Relaxed structures from a DFT study of one added water molecule (whole or as two hydroxyls) in amorphous InGaZnO4 of low density (5.24 g/cm³)

They can include metastable forms and reference structures, such as a clean host or a free molecule. Learned potentials proposed many of the starting structures, and made any amorphous part.

A periodic cell (Ga24H2In24O97Zn24), relaxed in r2SCAN:
171
Lattice="13.3354 0 0 0 13.3354 0 0 0 13.3354" pbc="T T T"
Ga 11.013 1.299 0.238
O 13.175 5.059 0.169
O 6.204 8.878 0.194
O 11.889 11.66 0.216
In 12.841 9.835 0.303
O 9.226 1.877 0.4
O 6.602 0.53 0.539
O 4.528 3.298 0.537
In 1.111 6.605 0.493
O 4.436 11.257 0.535
Ga 5.498 4.881 0.641
Zn 7.343 7.26 0.585
Ga 8.892 3.661 0.694
O 3.11 6.939 0.678
Zn 4.93 13.02 0.891
Zn 0.101 3.38 0.972
O 7.108 3.946 1.128
O 10.628 9.435 1.08
Zn 6.004 2.259 1.203
Ga 1.928 0.822 1.367
O 0.046 8.157 1.436
O 8.701 12.296 1.383
O 1.725 2.624 1.549
H 10.542 8.696 1.696
In 5.619 10.034 1.777
O 11.187 0.384 1.859
In 10.652 11.616 1.899
O 3.607 0.468 2.026
In 3.332 3.716 2.24
O 12.059 2.926 2.296
O 9.443 4.303 2.339
O 4.864 5.259 2.364
O 7.734 6.704 2.371
O 4.074 8.867 2.531
O 12.883 10.633 2.477
O 0.604 0.255 2.598
O 1.939 5.376 2.649
In 7.481 0.045 2.655
In 3.597 6.838 2.797
Ga 12.381 1.247 2.939
Zn 7.573 4.847 2.969
O 5.864 11.937 2.95
O 6.231 1.651 3.074
Ga 13.222 8.887 3.132
O 2.382 11.395 3.071
Ga 11.03 4.201 3.2
O 12.324 5.553 3.323
O 6.962 9.366 3.285
Ga 0.637 11.87 3.296
Ga 2.946 9.736 3.667
Ga 0.655 4.915 3.882
Ga 7.608 7.734 3.869
O 10.358 11.309 3.934
In 4.001 12.629 3.852
O 1.488 8.701 4.016
O 3.928 3.07 4.181
O 11.976 8.433 4.342
O 0.693 3.156 4.433
Ga 5.728 2.672 4.529
O 6.817 4.132 4.599
O 8.193 0.22 4.695
O 11.978 1.11 4.706
O 4.136 10.525 4.836
In 6.498 10.716 4.761
O 3.524 7.099 4.9
O 9.084 8.181 4.915
Zn 10.509 9.572 4.852
O 10.856 3.837 4.963
Zn 12.084 6.587 4.964
O 6.615 6.802 5.132
O 0.19 11.88 5.09
O 2.81 0.317 5.168
Ga 9.515 12.339 5.201
In 2.388 2.307 5.305
O 0.639 5.82 5.533
Zn 12.391 2.823 5.555
Zn 1.775 7.492 5.627
O 8.261 11.176 5.831
O 5.592 12.339 5.824
Ga 12.391 13.124 5.868
Ga 6.914 0.251 6.143
O 5.83 1.765 6.144
Ga 6.97 5.163 6.161
In 5.039 7.699 6.186
Zn 1.674 12.552 6.239
O 8.78 5.475 6.407
Ga 9.413 7.163 6.429
O 6.274 9.49 6.513
O 10.752 12.664 6.538
Zn 10.306 4.299 6.729
O 11.208 6.786 6.666
O 10.501 9.665 6.912
In 4.451 10.733 6.935
O 1.68 2.838 7.135
Zn 0.617 4.579 7.115
O 0.254 0.28 7.171
O 0.932 8.242 7.186
O 12.228 3.559 7.363
O 3.768 8.792 7.448
In 8.27 9.837 7.372
O 6.962 3.925 7.588
O 5.673 6.199 7.58
In 12.167 8.414 7.608
O 2.545 11.56 7.593
Zn 11.184 11.287 7.831
O 7.602 0.23 7.852
O 8.57 7.886 7.916
Zn 1.405 10.031 8.028
Ga 0.951 1.563 8.284
In 5.847 2.232 8.323
O 9.777 3.413 8.414
O 12.819 10.34 8.39
O 1.424 5.215 8.718
Zn 4.216 5.338 8.829
Ga 8.152 4.041 9.014
In 7.049 6.971 8.965
O 4.814 11.005 9
Ga 11.585 2.998 9.091
O 4.377 3.51 9.057
In 1.527 7.233 9.088
O 5.156 0.457 9.243
In 8.899 1.186 9.176
O 8.018 10.805 9.177
O 2.356 1.036 9.337
In 3.39 12.636 9.301
O 12.747 7.509 9.398
O 10.868 1.293 9.486
O 3.546 6.856 9.65
In 4.213 8.865 9.556
In 6.494 12.248 9.589
O 13.278 2.182 9.676
O 2.037 9.248 9.716
O 10.84 11.699 9.717
O 7.446 2.509 9.789
O 8.148 5.587 9.98
Zn 3.044 2.732 10.094
Zn 0.629 4.211 10.137
O 6.229 8.434 10.089
O 12.015 4.395 10.271
Zn 12.515 10.658 10.313
Ga 9.221 11.441 10.443
Zn 11.725 0.045 10.616
O 8.242 13.066 10.727
O 0.016 12.355 10.829
Ga 12.423 7.611 11.169
O 3.088 12.014 11.286
O 1.815 3.332 11.374
O 6.078 11.254 11.481
Zn 9.118 6.148 11.575
Zn 0.611 1.887 11.745
Zn 1.917 9.083 11.662
O 3.914 9.137 11.75
In 7.147 9.416 11.695
O 11.915 9.361 11.688
O 11.043 6.711 11.914
O 0.807 7.472 11.889
O 8.969 10.483 11.951
Ga 4.368 10.922 12.086
Ga 1.371 12.186 12.051
O 10.553 0.045 12.269
In 11.591 4.631 12.255
O 8.474 7.793 12.373
Zn 10.076 8.929 12.539
O 9.55 4.513 12.577
O 12.289 2.442 12.834
O 1.274 10.508 12.796
In 8.437 0.017 12.859
O 5.898 6.263 12.933
Zn 4.54 7.678 12.935
H 11.395 12.156 12.85
O 1.374 0.448 12.972

A periodic cell (Ga24H2In24O97Zn24), relaxed in HSE06:
171
Lattice="13.3354 0 0 0 13.3354 0 0 0 13.3354" pbc="T T T"
Ga 11.016 1.311 0.23
O 13.174 5.071 0.169
O 6.194 8.877 0.21
O 11.839 11.649 0.219
In 12.832 9.857 0.299
O 9.235 1.9 0.381
O 6.598 0.543 0.533
In 1.085 6.632 0.469
O 4.47 11.25 0.523
O 4.528 3.299 0.571
Zn 7.326 7.254 0.6
Ga 8.897 3.677 0.693
Ga 5.489 4.88 0.661
O 3.066 6.96 0.705
Zn 4.927 13.024 0.856
Zn 0.099 3.395 0.983
O 7.114 3.961 1.128
O 10.608 9.442 1.088
Zn 6.022 2.271 1.212
Ga 1.927 0.836 1.351
O 0.026 8.172 1.414
O 8.687 12.334 1.387
O 1.731 2.633 1.552
H 10.535 8.711 1.707
O 11.187 0.386 1.841
In 5.607 10.024 1.79
In 10.619 11.63 1.894
O 3.6 0.45 1.998
O 12.074 2.917 2.311
In 3.327 3.722 2.261
O 9.453 4.3 2.338
O 4.835 5.275 2.365
O 7.729 6.71 2.391
O 4.075 8.863 2.55
O 12.898 10.638 2.457
O 0.605 0.249 2.571
In 7.457 0.037 2.671
O 1.947 5.36 2.696
In 3.574 6.841 2.811
Ga 12.381 1.23 2.926
Zn 7.597 4.848 2.979
O 2.383 11.378 3.045
O 5.851 11.937 2.967
O 6.25 1.658 3.082
Ga 13.224 8.9 3.111
Ga 11.026 4.17 3.217
O 6.938 9.37 3.304
Ga 0.647 11.87 3.275
O 12.311 5.517 3.367
Ga 2.948 9.733 3.679
In 3.971 12.619 3.807
Ga 0.654 4.907 3.91
Ga 7.599 7.742 3.884
O 10.361 11.311 3.916
O 1.484 8.704 4.001
O 3.935 3.059 4.186
O 11.971 8.443 4.306
Ga 5.736 2.67 4.539
O 0.704 3.157 4.474
O 6.815 4.135 4.603
O 8.187 0.192 4.701
O 11.998 1.075 4.69
Zn 10.5 9.566 4.849
O 4.112 10.566 4.845
In 6.493 10.726 4.771
O 3.53 7.138 4.904
O 9.084 8.167 4.915
O 10.812 3.746 4.957
Zn 12.098 6.619 4.963
O 2.835 0.324 5.143
O 6.618 6.8 5.149
O 0.226 11.878 5.071
Ga 9.522 12.327 5.194
In 2.401 2.304 5.314
O 0.642 5.831 5.541
Zn 12.379 2.789 5.551
Zn 1.767 7.503 5.622
O 8.29 11.13 5.796
O 5.631 12.313 5.881
Ga 12.416 13.099 5.853
Ga 6.923 0.253 6.162
O 5.844 1.765 6.153
Ga 6.987 5.163 6.161
In 5.047 7.692 6.197
Zn 1.707 12.558 6.225
O 8.793 5.481 6.41
Ga 9.423 7.168 6.436
O 6.274 9.485 6.499
O 10.778 12.638 6.512
Zn 10.283 4.253 6.71
O 11.218 6.822 6.661
O 10.502 9.656 6.919
In 4.459 10.728 6.941
O 0.281 0.294 7.136
O 1.715 2.833 7.142
Zn 0.62 4.564 7.114
O 0.931 8.261 7.188
O 12.232 3.54 7.355
In 8.262 9.837 7.36
O 3.8 8.793 7.455
O 6.967 3.932 7.589
O 5.687 6.21 7.597
In 12.172 8.426 7.62
O 2.558 11.564 7.594
Zn 11.168 11.28 7.838
O 7.627 0.256 7.857
O 8.559 7.896 7.906
Zn 1.399 10.048 8.045
Ga 0.967 1.558 8.276
In 5.859 2.236 8.33
O 9.781 3.42 8.419
O 12.811 10.344 8.402
O 1.407 5.234 8.71
Zn 4.234 5.336 8.834
Ga 8.158 4.048 9.009
In 7.059 6.982 8.966
O 4.812 11.005 9
Ga 11.59 2.994 9.085
O 4.4 3.506 9.073
In 1.529 7.241 9.068
O 8.018 10.845 9.133
O 5.173 0.45 9.238
In 8.889 1.187 9.202
O 2.368 1.018 9.326
In 3.408 12.632 9.297
O 12.757 7.525 9.396
O 10.848 1.306 9.499
O 3.535 6.856 9.635
In 4.215 8.851 9.556
In 6.486 12.237 9.597
O 13.282 2.169 9.655
O 2.048 9.24 9.709
O 10.816 11.699 9.722
O 7.451 2.521 9.788
O 8.146 5.595 9.969
Zn 3.07 2.701 10.098
Zn 0.64 4.209 10.123
O 6.231 8.43 10.09
O 12.026 4.368 10.285
Zn 12.493 10.672 10.322
Ga 9.195 11.434 10.439
Zn 11.697 0.041 10.618
O 8.23 13.061 10.749
O 0 12.364 10.84
Ga 12.422 7.624 11.16
O 3.093 12.008 11.279
O 1.825 3.326 11.353
O 6.075 11.224 11.465
Zn 9.12 6.146 11.57
Zn 0.616 1.896 11.738
Zn 1.913 9.091 11.652
O 3.91 9.129 11.749
In 7.129 9.387 11.714
O 11.912 9.361 11.697
O 11.05 6.707 11.886
O 0.8 7.482 11.881
O 8.948 10.433 11.91
Ga 1.374 12.194 12.036
Ga 4.37 10.909 12.078
O 10.54 0.052 12.279
In 11.6 4.643 12.25
O 8.463 7.775 12.392
O 9.573 4.528 12.591
Zn 10.065 8.918 12.551
O 12.297 2.448 12.841
O 1.252 10.519 12.776
In 8.434 0.059 12.869
H 11.365 12.169 12.862
O 1.39 0.451 12.958
O 5.87 6.261 12.955
Zn 4.511 7.67 12.955

A periodic cell (Ga24H2In24O97Zn24), relaxed in r2SCAN:
171
Lattice="13.3354 0 0 0 13.3354 0 0 0 13.3354" pbc="T T T"
O 13.196 5.112 0.127
Ga 11.073 1.272 0.152
O 6.328 8.962 0.169
H 10.358 6.933 0.288
In 12.874 9.703 0.257
O 9.33 1.868 0.446
O 6.706 0.526 0.531
O 4.633 3.368 0.488
Zn 7.582 7.399 0.541
O 4.467 11.301 0.539
Ga 8.983 3.661 0.582
Ga 5.619 4.952 0.625
In 1.125 6.655 0.581
O 3.153 6.975 0.629
O 10.902 9.995 0.804
Zn 0.129 3.413 0.885
Zn 5.025 13.046 0.861
O 9.692 7.045 1.001
Zn 6.077 2.269 1.134
O 7.205 3.94 1.077
Ga 2.009 0.905 1.298
O 1.773 2.707 1.484
O 8.802 12.357 1.52
O 11.534 0.223 1.642
H 9.739 6.244 1.561
O 0.098 8.19 1.597
In 5.649 10.048 1.767
O 3.686 0.548 1.945
In 10.729 11.638 1.994
O 12.07 2.89 2.193
In 3.386 3.778 2.164
O 9.575 4.5 2.171
O 4.891 5.291 2.329
O 7.497 6.726 2.432
O 12.916 10.783 2.422
O 4.053 8.925 2.49
O 0.777 0.353 2.622
O 1.958 5.453 2.615
In 7.512 0.081 2.694
In 3.663 6.893 2.757
Ga 12.485 1.24 2.853
Zn 7.658 4.863 2.859
O 5.904 11.963 2.947
O 6.218 1.651 3.042
O 2.464 11.446 3.004
Ga 11.08 4.166 3.153
Ga 13.192 9.051 3.204
Ga 0.74 11.946 3.26
O 12.319 5.553 3.363
O 6.891 9.37 3.352
Ga 2.978 9.789 3.68
In 4.045 12.691 3.779
Ga 0.689 4.983 3.864
Ga 7.53 7.736 3.93
O 10.405 11.366 4.027
O 3.967 3.138 4.136
O 1.448 8.924 4.128
O 0.716 3.212 4.392
O 11.99 8.556 4.448
Ga 5.749 2.698 4.478
O 6.935 4.083 4.462
O 12.013 1.061 4.594
O 8.186 0.24 4.749
O 4.153 10.611 4.838
In 6.489 10.763 4.798
O 10.825 3.633 4.852
Zn 12.107 6.683 4.947
O 3.516 7.253 4.857
O 9.035 8.205 4.919
Zn 10.418 9.599 4.88
O 2.897 0.383 5.128
O 0.271 11.905 5.053
In 2.414 2.356 5.234
O 6.578 6.795 5.277
Ga 9.49 12.36 5.273
Zn 12.427 2.766 5.488
O 0.676 5.902 5.501
Zn 1.758 7.608 5.614
O 5.613 12.414 5.849
Ga 12.415 13.107 5.801
Ga 7.171 5.137 5.945
O 8.286 11.116 5.858
O 8.96 5.471 6.069
Ga 6.915 0.321 6.2
O 5.94 1.918 6.175
Zn 1.729 12.637 6.184
In 4.957 7.721 6.287
Ga 9.413 7.189 6.422
O 6.205 9.52 6.549
O 10.789 12.721 6.545
Zn 10.442 4.345 6.594
O 11.218 6.825 6.669
In 4.423 10.802 6.94
O 0.299 0.43 7.029
O 10.415 9.645 6.994
O 1.793 2.913 7.093
Zn 0.704 4.63 7.054
O 0.892 8.298 7.203
O 12.296 3.619 7.265
In 8.188 9.804 7.445
O 3.637 8.903 7.482
O 6.918 4.328 7.58
In 12.14 8.468 7.621
O 2.532 11.667 7.588
O 7.734 0.131 7.831
O 8.407 7.793 7.85
Zn 11.127 11.306 7.808
O 5.222 6.468 7.925
Zn 1.407 10.118 8.003
Ga 1.005 1.641 8.212
In 5.77 2.489 8.291
O 9.823 3.517 8.292
O 12.8 10.415 8.337
O 1.555 5.321 8.642
Ga 8.233 4.187 8.921
Ga 11.619 3.089 9.018
Zn 3.855 5.475 8.989
In 6.891 6.93 9.008
O 4.825 11.107 8.986
O 5.175 0.596 9.105
In 8.909 1.272 9.121
In 1.455 7.369 9.094
O 4.34 3.661 9.173
O 7.975 10.757 9.286
In 3.426 12.725 9.279
O 2.341 1.091 9.351
O 12.715 7.568 9.453
In 6.504 12.374 9.534
O 10.852 1.455 9.576
O 13.316 2.295 9.569
O 7.45 2.647 9.584
In 4.142 8.896 9.579
O 10.803 11.802 9.666
O 1.96 9.409 9.755
Zn 0.686 4.291 10.038
O 8.189 5.676 9.967
O 3.297 6.984 10.005
Zn 3.054 2.745 10.145
O 6.143 8.482 10.098
O 12.073 4.502 10.169
Zn 12.524 10.778 10.251
Ga 9.195 11.593 10.415
Zn 11.657 0.1 10.648
O 8.233 13.22 10.655
O 0.002 12.478 10.783
Ga 12.325 7.772 11.207
O 3.074 12.107 11.274
O 1.788 3.416 11.353
O 6.029 11.414 11.441
Zn 9.165 6.312 11.524
Zn 0.593 1.943 11.64
O 11.797 9.535 11.58
In 7.108 9.581 11.589
Zn 1.926 9.205 11.701
O 3.904 9.235 11.795
O 11.084 6.708 11.967
Ga 1.356 12.298 12
O 8.584 8.111 12.094
O 8.783 10.936 12.073
Ga 4.354 11.023 12.083
In 11.632 4.634 12.162
O 0.592 7.848 12.191
O 10.598 13.273 12.31
O 9.57 4.541 12.446
Zn 9.967 9.415 12.59
O 12.297 2.479 12.734
O 1.17 10.665 12.811
O 1.359 0.547 12.935
Zn 4.625 7.723 12.907
In 8.517 13.164 12.879
O 6.052 6.36 12.958

A periodic cell (Ga24H2In24O97Zn24), relaxed in HSE06:
171
Lattice="13.3354 0 0 0 13.3354 0 0 0 13.3354" pbc="T T T"
O 13.195 5.11 0.134
Ga 11.059 1.282 0.154
O 6.325 8.969 0.198
H 10.379 6.922 0.288
In 12.841 9.811 0.285
O 9.322 1.89 0.431
O 6.685 0.543 0.511
O 4.625 3.385 0.515
In 1.115 6.67 0.508
O 4.491 11.291 0.53
Ga 8.979 3.679 0.587
Ga 5.606 4.965 0.648
Zn 7.577 7.401 0.558
O 3.123 6.988 0.659
O 10.873 10.064 0.795
Zn 5.012 13.049 0.84
Zn 0.129 3.417 0.907
O 9.727 7.046 1.005
Zn 6.087 2.29 1.126
O 7.205 3.964 1.078
Ga 2.004 0.911 1.297
O 1.781 2.708 1.495
O 0.081 8.214 1.497
O 8.757 12.398 1.513
O 11.502 0.226 1.644
H 9.771 6.254 1.568
In 5.638 10.047 1.786
O 3.671 0.52 1.939
In 10.661 11.672 1.994
O 12.073 2.88 2.208
In 3.383 3.789 2.185
O 9.58 4.495 2.178
O 4.872 5.313 2.338
O 7.524 6.739 2.448
O 12.927 10.771 2.403
O 4.066 8.914 2.516
O 0.755 0.331 2.588
In 7.476 0.088 2.705
O 1.974 5.433 2.659
Ga 12.475 1.224 2.848
In 3.633 6.892 2.781
Zn 7.669 4.872 2.869
O 6.232 1.68 3.037
O 2.452 11.421 2.999
O 5.883 11.971 2.964
Ga 13.206 9.023 3.141
Ga 11.076 4.15 3.162
Ga 0.735 11.936 3.247
O 12.318 5.522 3.386
O 6.887 9.386 3.365
Ga 2.979 9.777 3.69
In 4.009 12.676 3.759
Ga 0.692 4.973 3.885
Ga 7.535 7.753 3.94
O 10.39 11.368 4.009
O 3.969 3.132 4.143
O 1.456 8.864 4.065
O 0.724 3.208 4.419
O 11.988 8.542 4.364
Ga 5.755 2.705 4.485
O 6.933 4.095 4.474
O 12.024 1.046 4.589
O 8.181 0.237 4.744
O 10.796 3.599 4.849
O 4.129 10.632 4.848
In 6.48 10.773 4.805
Zn 12.119 6.697 4.942
O 3.533 7.268 4.879
O 9.042 8.205 4.928
Zn 10.443 9.59 4.863
O 0.282 11.907 5.038
O 2.892 0.39 5.103
In 2.425 2.361 5.248
O 6.594 6.798 5.281
Ga 9.495 12.364 5.264
Zn 12.418 2.76 5.481
O 0.674 5.902 5.508
Zn 1.759 7.603 5.62
O 8.282 11.133 5.841
Ga 12.43 13.1 5.795
O 5.63 12.392 5.887
Ga 7.17 5.142 5.962
O 8.955 5.482 6.147
Ga 6.917 0.318 6.203
O 5.923 1.899 6.167
Zn 1.744 12.637 6.179
In 4.985 7.718 6.296
Ga 9.432 7.202 6.435
O 6.22 9.521 6.533
O 10.803 12.707 6.524
Zn 10.386 4.267 6.596
O 11.236 6.88 6.656
In 4.436 10.794 6.947
O 0.308 0.418 7.022
O 10.441 9.668 6.973
O 1.779 2.905 7.091
Zn 0.674 4.625 7.066
O 0.903 8.309 7.21
O 12.264 3.595 7.268
In 8.207 9.831 7.414
O 3.689 8.897 7.491
O 6.921 4.261 7.555
In 12.153 8.488 7.63
O 2.546 11.662 7.582
O 7.723 0.189 7.841
Zn 11.133 11.317 7.82
O 5.33 6.467 7.917
O 8.447 7.845 7.861
Zn 1.411 10.121 8.019
Ga 1 1.631 8.209
In 5.781 2.464 8.289
O 9.79 3.484 8.318
O 12.804 10.421 8.354
O 1.493 5.331 8.651
Ga 8.204 4.191 8.922
Ga 11.607 3.064 9.025
Zn 3.959 5.479 8.98
In 6.947 7.009 9.028
O 4.821 11.116 8.984
O 5.175 0.59 9.121
In 8.884 1.301 9.148
O 4.345 3.646 9.138
In 1.452 7.359 9.109
O 7.976 10.813 9.224
O 2.346 1.078 9.329
In 3.431 12.72 9.273
O 12.709 7.594 9.443
In 6.494 12.373 9.536
O 10.831 1.434 9.573
O 13.306 2.271 9.562
O 7.428 2.664 9.617
In 4.149 8.896 9.581
O 1.983 9.391 9.748
O 10.791 11.771 9.688
O 8.195 5.693 9.946
O 3.328 6.979 9.938
Zn 0.673 4.28 10.039
Zn 3.066 2.731 10.127
O 6.153 8.517 10.117
O 12.056 4.46 10.191
Zn 12.515 10.77 10.267
Ga 9.166 11.598 10.405
Zn 11.624 0.081 10.657
O 8.218 13.225 10.666
O 13.316 12.472 10.817
Ga 12.355 7.754 11.208
O 1.795 3.401 11.332
O 3.074 12.094 11.264
O 6.026 11.399 11.432
Zn 9.181 6.31 11.519
Zn 0.598 1.943 11.647
O 11.844 9.511 11.629
In 7.097 9.577 11.638
Zn 1.921 9.192 11.694
O 3.904 9.227 11.797
O 11.102 6.702 11.959
O 0.688 7.714 12.042
O 8.772 10.915 12.048
Ga 1.363 12.295 11.993
O 8.576 8.1 12.113
Ga 4.355 11.012 12.077
In 11.637 4.633 12.172
O 10.565 13.287 12.322
O 9.586 4.552 12.462
Zn 9.97 9.413 12.58
O 12.3 2.473 12.751
O 1.16 10.654 12.791
O 1.38 0.539 12.931
Zn 4.605 7.721 12.933
In 8.496 13.205 12.876
O 6.033 6.366 12.979
